Relaxed structures from a DFT study of these cases:
- an As dangling bond (backed by two Ga) with added H near the interface of Al2O3 on As-terminated GaAs(001)
- an As dangling bond (backed by two Ga) near the interface of Al2O3 on As-terminated GaAs(001)

They can include metastable forms and reference structures, such as a clean host or a free molecule. Learned potentials proposed many of the starting structures, and made any amorphous part.

A periodic cell (Al56As56Ga48H4O78), relaxed in r2SCAN:
242
Lattice="11.3358 0 0 0 11.3358 0 -0.0883 -0.3394 31.3893" pbc="T T T"
As 9.623 3.482 0.055
As 3.627 3.536 0.278
As 1.114 6.542 0.269
As 7.535 7.324 0.316
As 0.866 0.417 0.38
H 0.048 5.489 0.519
As 10.322 10.039 0.563
As 4.849 10.171 0.741
As 6.561 0.605 0.917
Ga 8.575 5.302 1.407
Ga 11.159 2.543 1.637
Ga 2.7 5.292 1.696
Ga 5.377 2.695 1.759
Ga 0.035 8.087 1.815
Ga 5.892 8.2 1.883
Ga 2.749 11.041 1.891
Ga 8.57 10.962 2.084
As 7.065 3.999 3.005
As 9.835 6.704 3.126
As 4.228 6.765 3.051
As 1.311 3.878 3.16
As 4.117 1.19 3.286
As 9.929 1.186 3.299
As 1.434 9.509 3.254
As 7.136 9.564 3.455
Ga 5.643 5.358 4.501
Ga 8.404 2.604 4.58
Ga 11.265 5.325 4.567
Ga 2.862 8.101 4.622
Ga -0.004 10.999 4.639
Ga 2.706 2.571 4.689
Ga 8.543 8.072 4.722
Ga 5.597 11.067 4.667
As 7.038 1.157 6.026
As 4.217 3.985 5.999
As 9.843 3.96 6.032
As 1.385 6.718 6.003
As 7.018 6.716 6.048
As 4.204 9.595 6.039
As 1.362 1.089 6.083
As 9.927 9.581 6.059
Ga 5.612 2.564 7.437
Ga 0.009 8.161 7.446
Ga 5.634 8.194 7.447
Ga 8.466 11.032 7.423
Ga 11.254 2.517 7.451
Ga 8.443 5.341 7.482
Ga 2.8 5.356 7.458
Ga 2.796 11.011 7.483
As 7.052 9.621 8.849
As 4.222 1.127 8.856
As 9.854 1.104 8.874
As 1.362 3.931 8.852
As 7.023 3.941 8.89
As 4.203 6.798 8.866
As 9.885 6.779 8.852
As 1.382 9.58 8.881
Ga 2.787 2.528 10.278
Ga 8.439 2.523 10.302
Ga 11.28 5.35 10.274
Ga 5.628 5.401 10.284
Ga 2.796 8.191 10.317
Ga 8.472 8.202 10.267
Ga 11.271 10.991 10.269
Ga 5.652 11.062 10.276
As 1.358 1.078 11.645
As 7.065 1.106 11.744
As 4.204 3.992 11.671
As 9.823 3.984 11.698
As 1.363 6.747 11.706
As 7.06 6.809 11.704
As 9.851 9.599 11.719
As 4.223 9.652 11.676
Ga 11.229 2.482 13.003
Ga 5.656 2.62 13.073
Ga 2.786 5.355 13.149
Ga 11.245 8.131 13.107
Ga 5.671 8.282 13.085
Ga 2.792 11.046 13.099
Ga 8.431 5.403 13.193
Ga 8.476 11.015 13.203
As 4.191 1.247 14.421
As 1.335 3.814 14.416
As 9.933 1.121 14.534
As 4.274 6.862 14.489
As 1.364 9.542 14.453
As 7.015 3.976 14.612
As 7.015 9.614 14.636
As 9.877 6.778 14.651
Ga 5.625 -0.065 15.858
Ga 11.208 5.084 15.882
Ga 2.823 8.231 15.913
Ga 0.101 11.016 15.914
Ga 2.771 2.541 15.976
Ga 8.488 2.512 16.006
Ga 5.475 5.354 16.005
Ga 8.519 8.27 16.129
As 1.903 6.11 16.991
As 3.719 10.258 17.141
As 9.597 10.154 17.176
As 1.847 0.649 17.404
As 6.692 1.517 17.396
As 10.119 3.6 17.449
As 3.689 4.384 17.423
As 7.059 6.697 17.507
H 7.57 0.428 18.037
H 1.408 6.33 18.408
Al 8.71 5.195 18.576
Al 10.031 9.817 19.437
Al 4.274 10.241 19.491
O 9.748 6.086 19.692
Al 6.416 7.372 19.734
O 10.907 8.307 19.98
O 5.085 8.712 20.025
O 5.394 0.248 20.118
O 8.21 4.298 20.137
O 2.25 7.473 20.238
O 8.389 10.106 20.167
O 2.601 10.291 20.172
O 2.755 1.961 20.263
Al 1.498 0.548 20.392
O 5.48 3.239 20.426
Al 1.207 9.053 20.395
O 0.074 10.629 20.422
Al 7.261 0.059 20.508
O 5.144 6.239 20.466
O 8.239 1.544 20.555
Al 4.476 1.77 20.557
O 0.275 1.937 20.6
O 0.368 4.602 20.616
Al 3.956 7.534 20.712
Al 7.246 3.036 20.779
O 2.853 4.663 20.809
Al 1.555 5.889 20.777
O 7.764 7.702 20.822
Al 1.553 3.243 20.933
Al 9.898 4.723 20.914
Al 9.615 7.383 20.927
Al 4.602 4.679 21.138
Al 10 1.625 21.275
Al 7.893 9.156 21.932
O 9.702 3.228 22.057
O 9.751 6.014 22.176
O 9.634 8.864 22.178
O 1.09 9.035 22.173
O 7.228 10.848 22.235
O 1.79 0.594 22.276
O 4.427 1.659 22.335
Al 10.959 10.102 22.391
O 10.148 0.376 22.497
O 1.33 6.342 22.503
O 3.776 7.687 22.45
O 7.02 2.865 22.573
O 1.496 3.417 22.882
O 4.859 4.5 22.856
Al 3.421 0.36 23.015
Al 2.081 7.88 23.024
O 4.179 10.218 22.953
O 6.686 8.459 23.192
Al 4.946 8.771 23.286
Al 5.455 2.592 23.438
Al 8.575 3.026 23.407
Al 1.362 1.772 23.565
Al 1.317 5.031 23.697
Al 7.531 0.195 23.847
Al 9.544 5.9 23.9
O 11.241 10.323 24.191
O 8.658 1.526 24.256
O 6.021 0.926 24.392
O 8.496 4.474 24.362
Al 10.076 0.386 24.546
O 2.757 1.101 24.495
O 8.764 7.357 24.468
O -0.015 1.783 24.609
Al 4.604 5.031 24.591
O 11.109 5.34 24.649
O 2.765 5.585 24.585
O 8.691 10.383 24.606
O 2.071 8.455 24.68
Al 6.74 7.625 24.847
O 4.951 3.293 24.949
O 6.291 5.896 25.03
O 4.931 8.208 24.959
Al 9.129 8.844 25.365
Al 0.792 9.494 25.406
Al 7.509 4.852 25.837
Al 3.491 8.981 25.822
Al 5.608 0.35 26.018
O 4.258 10.572 25.958
Al 2.861 0.525 26.188
O 7.576 8.485 26.278
O 10.742 8.721 26.297
Al -0.004 1.973 26.389
Al 2.738 6.014 26.378
O 1.922 10.322 26.406
O 10.326 0.499 26.508
O 4.153 5.018 26.487
Al 10.831 5.102 26.487
O 8.993 5.594 26.606
Al 4.732 3.364 26.728
O 4.458 1.497 26.847
O 1.718 1.854 26.825
O 6.999 0.039 26.93
O 10.624 3.448 26.963
O 6.559 3.802 26.964
O 1.145 5.596 26.965
O 3.173 7.66 26.977
Al 7.714 8.382 28.007
Al 11.123 8.668 28.119
Al 10.34 0.303 28.28
O 3.764 3.138 28.429
Al 8.838 5.635 28.386
O 7.427 6.716 28.501
Al 6.949 0.118 28.65
Al 1.732 2.348 28.574
O 9.411 8.59 28.625
O 11.211 1.759 28.737
Al 6.819 3.551 28.739
O 10.555 5.501 28.66
O 1.048 7.605 28.687
O 0.202 10.326 28.67
Al 4.447 1.381 28.756
Al 2.967 7.692 28.77
O 8.491 3.999 28.873
Al 1.052 5.726 28.907
O 5.144 -0.258 28.987
O 6.241 1.911 28.995
O 8.81 0.001 29.114
O 2.667 0.876 29.078
Al 10.548 3.521 29.079
O 1.069 3.884 29.15
O 2.917 5.883 29.08
O 7.112 9.524 29.232
O 4.848 7.777 29.297
O 5.672 4.843 29.4
O 2.945 9.415 29.383
Al 3.912 4.477 29.638
Al 1.754 10.732 29.569
Al 4.761 9.535 29.745
Al 6.11 6.554 29.752
Al 8.805 9.717 29.968
H 6.851 0.426 30.849

A periodic cell (Al56As56Ga48H5O78, charge -1), relaxed in r2SCAN:
243
Lattice="11.3358 0 0 0 11.3358 0 -0.0883 -0.3394 31.3893" pbc="T T T"
As 9.623 3.467 0.034
As 3.646 3.514 0.245
As 1.115 6.518 0.259
As 7.539 7.312 0.302
As 0.872 0.401 0.373
H 0.051 5.459 0.499
As 10.333 10.014 0.539
As 4.855 10.153 0.735
As 6.571 0.581 0.919
Ga 8.579 5.278 1.407
Ga 11.155 2.52 1.624
Ga 2.717 5.263 1.679
Ga 5.382 2.678 1.758
Ga 0.032 8.061 1.81
Ga 5.892 8.178 1.882
Ga 2.755 11.016 1.891
Ga 8.58 10.909 2.081
As 7.055 3.989 2.999
As 4.24 6.731 3.042
As 1.33 3.845 3.134
As 9.825 6.689 3.119
As 1.436 9.479 3.246
As 9.932 1.147 3.278
As 4.126 1.164 3.283
As 7.149 9.517 3.463
Ga 8.394 2.565 4.543
Ga 11.285 5.305 4.524
Ga 5.695 5.395 4.546
Ga 2.872 8.067 4.615
Ga 0.001 10.969 4.64
Ga 2.704 2.533 4.692
Ga 5.61 11.028 4.666
Ga 8.48 7.972 4.778
As 9.891 3.888 5.931
As 7.055 1.118 6.027
As 4.225 3.959 5.973
As 1.396 6.677 6
As 4.231 9.54 6.037
As 9.919 9.533 6.03
As 1.378 1.038 6.093
As 7.13 6.529 6.177
Ga 5.594 2.521 7.415
Ga 5.696 8.087 7.383
Ga 0.026 8.153 7.426
Ga 8.484 10.974 7.433
Ga 11.245 2.495 7.453
Ga 2.822 5.308 7.463
Ga 2.821 10.958 7.471
Ga 8.871 4.901 7.882
H 9.852 3.937 8.801
As 7.037 9.568 8.842
As 9.864 1.049 8.882
As 4.229 1.077 8.859
As 1.387 3.889 8.858
As 6.942 3.865 8.929
As 4.215 6.771 8.864
As 9.93 6.84 8.895
As 1.403 9.545 8.884
Ga 2.805 2.486 10.281
Ga 8.433 2.483 10.294
Ga 11.27 5.31 10.257
Ga 5.6 5.36 10.297
Ga 2.799 8.14 10.319
Ga 8.461 8.189 10.287
Ga 11.283 10.943 10.273
Ga 5.662 11.014 10.275
As 1.377 1.032 11.665
As 4.213 3.933 11.713
As 9.822 3.94 11.714
As 1.382 6.685 11.719
As 7.075 6.733 11.72
As 4.23 9.603 11.683
As 9.861 9.561 11.746
As 7.08 1.045 11.761
Ga 11.236 2.448 13.005
Ga 5.681 2.55 13.097
Ga 11.261 8.071 13.103
Ga 5.675 8.21 13.069
Ga 2.822 11.002 13.126
Ga 2.789 5.306 13.17
Ga 8.441 5.321 13.237
Ga 8.479 10.971 13.221
As 1.342 3.761 14.442
As 9.942 1.089 14.547
As 4.246 1.183 14.486
As 4.283 6.807 14.505
As 1.37 9.491 14.458
As 7.023 9.53 14.623
As 7.022 3.883 14.686
As 9.896 6.723 14.668
Ga 11.213 5.029 15.91
Ga 2.817 8.172 15.916
Ga 0.103 10.974 15.901
Ga 5.645 11.124 15.905
Ga 2.785 2.49 15.991
Ga 5.475 5.302 16.024
Ga 8.526 2.432 16.084
Ga 8.528 8.217 16.119
As 1.906 6.057 17.021
As 9.575 10.136 17.147
As 3.688 10.193 17.161
As 1.84 0.607 17.407
As 3.689 4.337 17.444
As 10.111 3.59 17.516
As 7.04 6.687 17.509
As 7.031 1.012 17.551
H 5.933 2.096 17.737
H 1.421 6.278 18.443
Al 8.693 5.219 18.593
Al 10.042 9.843 19.41
Al 4.241 10.267 19.502
O 9.736 6.122 19.694
Al 6.4 7.399 19.724
O 10.907 8.334 19.967
O 5.073 8.742 20.026
O 5.303 0.296 20.096
O 8.415 10.141 20.124
O 8.179 4.354 20.165
O 2.241 7.505 20.237
O 2.578 10.319 20.188
Al 7.271 0.139 20.262
O 2.725 2 20.267
Al 1.477 0.58 20.397
O 5.476 3.255 20.423
Al 1.195 9.083 20.397
O 0.062 10.66 20.415
O 5.131 6.265 20.456
O 8.256 1.614 20.56
Al 4.44 1.802 20.572
O 0.257 1.972 20.605
O 0.354 4.639 20.625
Al 3.947 7.561 20.709
Al 7.242 3.077 20.815
O 2.841 4.693 20.81
Al 1.546 5.922 20.776
O 7.749 7.754 20.796
Al 1.532 3.276 20.941
Al 9.886 4.767 20.925
Al 9.596 7.429 20.923
Al 4.592 4.706 21.132
Al 9.983 1.67 21.282
Al 7.876 9.254 21.855
O 9.696 3.278 22.07
O 7.205 10.935 22.11
O 9.742 6.065 22.177
O 9.609 8.914 22.153
O 1.068 9.064 22.174
O 1.767 0.629 22.28
O 4.397 1.707 22.345
O 3.769 7.724 22.444
Al 10.938 10.137 22.385
O 10.143 0.416 22.497
O 1.326 6.376 22.503
O 7.009 2.914 22.594
O 4.85 4.543 22.849
O 1.48 3.451 22.889
Al 3.398 0.397 23.015
Al 2.074 7.917 23.019
O 4.145 10.252 22.953
O 6.685 8.537 23.164
Al 4.943 8.818 23.266
Al 5.448 2.609 23.447
Al 8.57 3.071 23.419
Al 1.342 1.806 23.573
Al 7.515 0.235 23.743
Al 1.309 5.069 23.7
Al 9.54 5.945 23.902
O 8.637 1.558 24.234
O 11.21 10.345 24.19
O 6.016 0.948 24.366
O 8.493 4.521 24.366
Al 10.048 0.421 24.54
O 2.743 1.137 24.495
O 8.751 7.403 24.454
O -0.035 1.811 24.615
Al 4.603 5.068 24.583
O 2.761 5.617 24.583
O 8.657 10.424 24.556
O 11.103 5.383 24.651
O 2.062 8.489 24.674
Al 6.744 7.675 24.815
O 4.943 3.328 24.944
O 4.929 8.247 24.936
O 6.288 5.942 25.015
Al 9.118 8.899 25.337
Al 0.782 9.529 25.4
Al 7.502 4.903 25.837
Al 3.489 9.013 25.808
Al 5.619 0.375 26.002
O 4.258 10.604 25.951
Al 2.862 0.558 26.187
O 7.569 8.534 26.257
O 10.73 8.755 26.287
Al -0.019 1.994 26.402
Al 2.737 6.042 26.377
O 1.917 10.358 26.392
O 10.302 0.517 26.499
O 4.157 5.053 26.479
Al 10.826 5.137 26.494
O 8.989 5.64 26.602
Al 4.73 3.396 26.722
O 4.465 1.526 26.836
O 1.714 1.888 26.81
O 6.998 0.071 26.933
O 10.607 3.479 26.953
O 6.558 3.837 26.953
O 1.145 5.62 26.961
O 3.172 7.691 26.964
Al 7.705 8.412 27.984
Al 11.115 8.688 28.109
Al 10.33 0.316 28.273
O 3.751 3.165 28.411
Al 8.833 5.676 28.384
O 7.412 6.746 28.475
Al 1.739 2.377 28.558
O 10.554 5.532 28.643
O 9.401 8.605 28.61
Al 6.945 0.144 28.652
O 11.206 1.779 28.699
Al 6.818 3.582 28.731
O 1.046 7.63 28.678
O 0.198 10.346 28.653
Al 4.446 1.408 28.752
Al 2.968 7.718 28.759
O 8.486 4.038 28.864
Al 1.05 5.751 28.914
O 5.141 -0.229 28.989
O 6.239 1.942 28.985
O 8.806 0.012 29.112
O 2.662 0.895 29.051
Al 10.54 3.541 29.07
O 1.061 3.904 29.136
O 2.917 5.906 29.068
O 7.102 9.542 29.218
O 4.844 7.8 29.281
O 5.665 4.869 29.38
O 2.947 9.44 29.366
Al 3.91 4.497 29.631
Al 1.751 10.753 29.557
Al 6.106 6.579 29.739
Al 4.762 9.557 29.739
Al 8.794 9.724 29.965
H 6.86 0.399 30.847

A periodic cell (Al56As56Ga48H5O78, charge -1), relaxed in r2SCAN:
243
Lattice="11.3358 0 0 0 11.3358 0 -0.0883 -0.3394 31.3893" pbc="T T T"
As 9.622 3.464 0.04
As 3.63 3.512 0.245
As 1.115 6.521 0.261
As 7.542 7.316 0.298
As 0.878 0.409 0.376
H 0.041 5.472 0.499
As 10.335 10.027 0.539
As 4.855 10.153 0.734
As 6.566 0.586 0.919
Ga 8.577 5.283 1.396
Ga 11.154 2.53 1.639
Ga 2.702 5.255 1.687
Ga 5.361 2.67 1.758
Ga 0.043 8.081 1.805
Ga 5.896 8.178 1.877
Ga 2.758 11.016 1.897
Ga 8.587 10.934 2.081
As 7.057 3.974 2.981
As 4.233 6.733 3.037
As 9.842 6.694 3.099
As 1.333 3.834 3.156
As 9.949 1.149 3.296
As 4.111 1.17 3.298
As 1.436 9.492 3.256
As 7.146 9.538 3.448
Ga 8.398 2.565 4.54
Ga 5.649 5.331 4.5
Ga 11.284 5.308 4.524
Ga 2.868 8.073 4.615
Ga 2.654 2.478 4.748
Ga 8.545 8.038 4.722
Ga 0.066 11.025 4.693
Ga 5.605 11.04 4.668
As 9.806 3.977 5.925
As 7.058 1.122 6.028
As 4.224 3.933 5.975
As 1.396 6.68 6.001
As 9.951 9.546 6.032
As 4.199 9.575 6.036
As 7.009 6.694 6.053
As 1.238 1.168 6.221
Ga 5.616 2.529 7.438
Ga 2.849 5.324 7.444
Ga 0.017 8.134 7.447
Ga 5.63 8.171 7.441
Ga 2.754 11.028 7.421
Ga 8.482 10.962 7.415
Ga 8.466 5.296 7.475
Ga 10.882 2.882 7.842
As 4.243 1.059 8.848
H 9.934 3.857 8.786
As 9.851 0.961 8.923
As 1.489 3.915 8.899
As 7.037 3.889 8.887
As 9.904 6.745 8.851
As 4.233 6.759 8.878
As 1.424 9.534 8.872
As 7.063 9.565 8.858
Ga 2.854 2.461 10.297
Ga 8.468 2.459 10.289
Ga 5.646 5.333 10.284
Ga 11.299 5.283 10.252
Ga 2.808 8.138 10.32
Ga 8.494 8.147 10.274
Ga -0.021 10.9 10.289
Ga 5.672 11.011 10.278
As 1.392 1.022 11.666
As 4.241 3.932 11.714
As 9.841 3.928 11.71
As 1.371 6.699 11.717
As 7.09 6.724 11.721
As 9.869 9.538 11.748
As 4.242 9.597 11.684
As 7.073 1.061 11.76
Ga 11.25 2.437 13.005
Ga 5.687 2.552 13.115
Ga 11.264 8.068 13.121
Ga 5.684 8.202 13.068
Ga 2.832 10.996 13.129
Ga 2.793 5.306 13.152
Ga 8.456 5.31 13.233
Ga 8.482 10.971 13.205
As 1.356 3.755 14.437
As 9.95 1.079 14.542
As 4.253 1.177 14.492
As 4.287 6.8 14.5
As 1.379 9.489 14.464
As 7.032 9.527 14.616
As 7.037 3.879 14.692
As 9.905 6.71 14.675
Ga 11.226 5.018 15.91
Ga 2.825 8.166 15.917
Ga 0.108 10.969 15.904
Ga 5.654 11.116 15.907
Ga 2.793 2.484 15.992
Ga 5.482 5.297 16.021
Ga 8.537 2.421 16.084
Ga 8.534 8.211 16.116
As 1.917 6.048 17.021
As 9.579 10.129 17.146
As 3.695 10.187 17.162
As 1.845 0.603 17.408
As 3.699 4.329 17.445
As 10.121 3.579 17.518
As 7.044 6.681 17.507
As 7.041 1.003 17.552
H 5.944 2.087 17.74
H 1.425 6.265 18.443
Al 8.697 5.21 18.59
Al 10.043 9.835 19.41
Al 4.244 10.259 19.503
O 9.739 6.114 19.692
Al 6.403 7.392 19.723
O 10.909 8.326 19.967
O 5.076 8.734 20.027
O 5.305 0.289 20.095
O 8.417 10.133 20.124
O 8.181 4.346 20.162
O 2.243 7.498 20.237
O 2.58 10.311 20.187
Al 7.273 0.131 20.261
O 2.727 1.993 20.266
Al 1.479 0.573 20.395
O 5.478 3.247 20.422
Al 1.198 9.076 20.397
O 0.064 10.653 20.414
O 5.133 6.257 20.455
O 8.258 1.606 20.56
Al 4.442 1.794 20.572
O 0.259 1.965 20.604
O 0.355 4.632 20.624
Al 3.949 7.553 20.709
Al 7.244 3.07 20.814
O 2.843 4.686 20.808
Al 1.548 5.915 20.774
O 7.751 7.746 20.796
Al 1.534 3.269 20.939
Al 9.888 4.759 20.923
Al 9.598 7.421 20.922
Al 4.593 4.698 21.131
Al 9.985 1.663 21.282
Al 7.878 9.247 21.855
O 9.698 3.271 22.069
O 7.206 10.927 22.11
O 9.743 6.056 22.175
O 9.611 8.906 22.153
O 1.07 9.057 22.174
O 1.77 0.622 22.279
O 4.398 1.7 22.345
O 3.771 7.716 22.445
Al 10.94 10.13 22.384
O 10.144 0.408 22.496
O 1.328 6.369 22.501
O 7.01 2.908 22.593
O 4.85 4.534 22.849
O 1.482 3.445 22.887
Al 3.4 0.39 23.016
Al 2.075 7.91 23.019
O 4.146 10.246 22.951
O 6.686 8.53 23.163
Al 4.944 8.812 23.266
Al 5.448 2.605 23.445
Al 8.571 3.065 23.418
Al 1.344 1.799 23.57
Al 7.514 0.228 23.742
Al 1.311 5.062 23.699
Al 9.54 5.938 23.901
O 8.637 1.551 24.232
O 11.212 10.339 24.189
O 6.016 0.941 24.364
O 8.494 4.513 24.366
Al 10.049 0.413 24.536
O 2.743 1.131 24.495
O 8.753 7.396 24.454
O -0.035 1.806 24.61
Al 4.604 5.062 24.584
O 11.104 5.377 24.649
O 2.761 5.611 24.583
O 8.658 10.417 24.555
O 2.062 8.483 24.674
Al 6.744 7.669 24.815
O 4.946 3.323 24.945
O 4.93 8.24 24.936
O 6.29 5.936 25.015
Al 9.118 8.892 25.337
Al 0.783 9.523 25.4
Al 7.503 4.897 25.837
Al 3.49 9.006 25.807
O 4.257 10.597 25.948
Al 5.617 0.37 26
Al 2.861 0.552 26.187
O 7.57 8.527 26.257
O 10.73 8.75 26.286
Al -0.02 1.99 26.395
Al 2.736 6.035 26.378
O 1.917 10.352 26.392
O 10.303 0.514 26.499
O 4.158 5.048 26.478
Al 10.826 5.129 26.491
O 8.991 5.633 26.602
Al 4.731 3.39 26.723
O 4.463 1.52 26.834
O 1.71 1.881 26.811
O 6.996 0.064 26.931
O 10.609 3.472 26.951
O 6.558 3.833 26.954
O 1.144 5.614 26.961
O 3.171 7.686 26.963
Al 7.706 8.408 27.985
Al 11.115 8.685 28.11
Al 10.329 0.314 28.273
O 3.759 3.161 28.41
Al 8.834 5.669 28.384
O 7.413 6.74 28.475
Al 1.726 2.366 28.561
O 10.553 5.525 28.649
O 9.402 8.603 28.611
Al 6.943 0.139 28.65
O 11.203 1.776 28.709
Al 6.817 3.577 28.732
O 1.045 7.625 28.677
O 0.198 10.343 28.655
Al 4.444 1.404 28.75
Al 2.966 7.713 28.759
O 8.486 4.032 28.867
Al 1.05 5.745 28.914
O 5.14 -0.234 28.988
O 6.239 1.936 28.984
O 8.804 0.011 29.111
O 2.661 0.891 29.051
Al 10.539 3.539 29.079
O 1.061 3.9 29.138
O 2.917 5.901 29.067
O 7.103 9.539 29.217
O 4.843 7.795 29.281
O 5.665 4.864 29.384
O 2.945 9.434 29.366
Al 3.909 4.491 29.631
Al 1.751 10.748 29.561
Al 6.106 6.575 29.738
Al 4.761 9.552 29.739
Al 8.794 9.723 29.965
H 6.846 0.415 30.846

A periodic cell (Al56As56Ga48H5O78, net moment 1 μB), relaxed in r2SCAN:
243
Lattice="11.3358 0 0 0 11.3358 0 -0.0883 -0.3394 31.3893" pbc="T T T"
As 9.629 3.468 0.047
As 3.641 3.522 0.264
As 1.136 6.53 0.273
As 7.541 7.305 0.312
As 0.876 0.399 0.379
H 0.072 5.471 0.513
As 10.33 10.017 0.551
As 4.859 10.145 0.741
As 6.57 0.577 0.927
Ga 8.582 5.28 1.4
Ga 11.165 2.516 1.623
Ga 2.722 5.269 1.696
Ga 5.382 2.671 1.755
Ga 0.044 8.068 1.812
Ga 5.9 8.171 1.883
Ga 2.76 11.015 1.889
Ga 8.581 10.919 2.088
As 7.071 3.972 3.001
As 1.328 3.844 3.147
As 4.25 6.733 3.065
As 9.843 6.684 3.119
As 4.129 1.161 3.288
As 9.941 1.152 3.291
As 1.446 9.481 3.255
As 7.147 9.52 3.467
Ga 5.67 5.327 4.522
Ga 11.291 5.308 4.538
Ga 8.4 2.559 4.558
Ga 2.875 8.07 4.625
Ga 0.01 10.971 4.637
Ga 2.712 2.536 4.687
Ga 8.55 8.022 4.742
Ga 5.609 11.03 4.67
As 7.05 1.12 6.032
As 9.879 3.906 5.973
As 4.218 3.953 5.999
As 1.396 6.686 6.006
As 4.23 9.545 6.048
As 1.383 1.045 6.088
As 7.072 6.634 6.097
As 9.936 9.554 6.055
Ga 5.597 2.514 7.427
Ga 11.264 2.482 7.444
Ga 0.029 8.15 7.438
Ga 8.479 10.993 7.437
Ga 2.806 5.319 7.468
Ga 5.663 8.133 7.456
Ga 2.816 10.965 7.485
Ga 8.541 5.223 7.577
H 9.585 4.118 8.566
As 4.223 1.087 8.87
As 9.864 1.073 8.882
As 1.364 3.896 8.861
As 6.963 3.885 8.919
As 4.205 6.764 8.881
As 9.911 6.806 8.88
As 1.394 9.553 8.893
As 7.054 9.586 8.863
Ga 2.789 2.492 10.291
Ga 8.432 2.489 10.305
Ga 11.278 5.325 10.277
Ga 5.605 5.365 10.314
Ga 2.797 8.157 10.33
Ga 8.467 8.181 10.3
Ga 5.656 11.024 10.29
Ga 11.281 10.96 10.284
As 1.376 1.037 11.672
As 4.207 3.938 11.708
As 9.822 3.949 11.704
As 1.376 6.703 11.719
As 7.072 6.743 11.726
As 4.229 9.611 11.69
As 9.862 9.569 11.742
As 7.075 1.062 11.758
Ga 11.234 2.453 13.005
Ga 5.674 2.564 13.104
Ga 11.253 8.084 13.112
Ga 5.672 8.22 13.08
Ga 2.82 11.008 13.137
Ga 2.786 5.311 13.171
Ga 8.436 5.33 13.239
Ga 8.479 10.979 13.222
As 1.339 3.767 14.435
As 9.94 1.095 14.542
As 4.245 1.19 14.483
As 4.279 6.814 14.501
As 1.37 9.495 14.458
As 7.023 9.54 14.621
As 7.021 3.892 14.681
As 9.892 6.729 14.665
Ga 11.212 5.036 15.906
Ga 2.818 8.18 15.919
Ga 0.101 10.978 15.902
Ga 5.647 11.135 15.905
Ga 2.782 2.495 15.989
Ga 5.475 5.312 16.025
Ga 8.522 2.434 16.081
Ga 8.526 8.224 16.124
As 1.904 6.066 17.009
As 9.571 10.145 17.145
As 3.692 10.2 17.156
As 1.84 0.612 17.398
As 3.685 4.344 17.436
As 7.029 1.024 17.544
As 10.116 3.588 17.503
As 7.043 6.686 17.504
H 5.932 2.11 17.72
H 1.419 6.297 18.427
Al 8.695 5.211 18.59
Al 10.04 9.841 19.412
Al 4.243 10.26 19.503
O 9.739 6.114 19.687
Al 6.399 7.394 19.724
O 10.904 8.33 19.958
O 5.071 8.733 20.02
O 5.31 0.288 20.094
O 8.411 10.134 20.121
O 8.183 4.343 20.156
O 2.24 7.495 20.232
O 2.577 10.312 20.179
Al 7.269 0.128 20.283
O 2.727 1.988 20.263
Al 1.479 0.571 20.406
O 5.478 3.247 20.421
Al 1.194 9.074 20.393
O 0.063 10.654 20.413
O 5.132 6.256 20.452
O 8.256 1.604 20.56
Al 4.442 1.794 20.574
O 0.259 1.963 20.605
O 0.357 4.631 20.619
Al 3.946 7.552 20.707
Al 7.244 3.07 20.814
O 2.845 4.684 20.806
Al 1.549 5.913 20.778
O 7.75 7.745 20.792
Al 1.535 3.268 20.936
Al 9.889 4.759 20.921
Al 9.598 7.422 20.916
Al 4.595 4.698 21.133
Al 9.985 1.662 21.283
Al 7.877 9.24 21.859
O 9.696 3.271 22.067
O 9.611 8.905 22.149
O 7.206 10.922 22.116
O 9.744 6.057 22.17
O 1.069 9.055 22.17
O 1.773 0.617 22.281
O 4.399 1.699 22.346
O 3.77 7.715 22.442
Al 10.939 10.127 22.385
O 10.145 0.406 22.497
O 1.33 6.368 22.502
O 7.01 2.908 22.593
O 1.485 3.442 22.884
O 4.851 4.533 22.851
Al 3.405 0.387 23.019
Al 2.076 7.911 23.018
O 4.15 10.242 22.951
O 6.688 8.524 23.165
Al 4.946 8.807 23.266
Al 5.449 2.605 23.446
Al 8.571 3.064 23.418
Al 1.347 1.798 23.568
Al 7.516 0.226 23.748
Al 1.316 5.058 23.695
Al 9.541 5.937 23.894
O 8.639 1.55 24.234
O 11.213 10.336 24.19
O 6.016 0.939 24.366
O 8.499 4.512 24.368
Al 10.05 0.412 24.534
O 2.744 1.129 24.497
O 8.756 7.392 24.456
O -0.032 1.805 24.609
Al 4.606 5.06 24.586
O 11.106 5.369 24.642
O 2.763 5.606 24.585
O 8.66 10.415 24.559
O 2.065 8.483 24.674
Al 6.746 7.664 24.817
O 4.95 3.321 24.947
O 4.932 8.236 24.937
O 6.292 5.932 25.021
Al 9.121 8.889 25.339
Al 0.785 9.521 25.4
Al 7.507 4.893 25.838
Al 3.493 9 25.807
Al 5.618 0.364 26
O 4.256 10.593 25.952
Al 2.861 0.546 26.186
O 7.574 8.52 26.263
O 10.733 8.748 26.289
Al -0.014 1.988 26.389
Al 2.736 6.032 26.376
O 1.915 10.35 26.4
O 10.308 0.517 26.503
O 4.155 5.042 26.485
Al 10.829 5.12 26.473
O 9.001 5.625 26.61
Al 4.734 3.386 26.724
O 4.466 1.515 26.837
O 1.712 1.874 26.818
O 6.995 0.057 26.932
O 10.621 3.47 26.962
O 6.562 3.831 26.958
O 1.139 5.615 26.961
O 3.173 7.681 26.967
Al 7.712 8.4 27.989
Al 11.12 8.683 28.108
Al 10.334 0.316 28.274
O 3.763 3.153 28.42
Al 8.842 5.659 28.39
O 7.424 6.734 28.489
Al 6.948 0.136 28.649
Al 1.73 2.362 28.565
O 9.409 8.6 28.617
Al 4.45 1.397 28.747
O 11.208 1.773 28.727
Al 6.821 3.57 28.733
O 10.556 5.515 28.68
O 1.047 7.621 28.683
O 0.198 10.34 28.663
Al 2.968 7.708 28.761
O 8.491 4.021 28.875
Al 1.052 5.74 28.903
O 5.146 -0.239 28.998
O 6.244 1.929 28.991
O 8.808 0.011 29.115
O 2.666 0.889 29.064
Al 10.548 3.539 29.073
O 1.071 3.897 29.145
O 2.917 5.897 29.072
O 7.11 9.532 29.226
O 4.848 7.788 29.29
O 5.67 4.857 29.392
O 2.95 9.429 29.374
Al 3.911 4.489 29.63
Al 1.756 10.743 29.554
Al 6.111 6.567 29.741
Al 4.766 9.545 29.739
Al 8.803 9.724 29.959
H 6.867 0.397 30.86
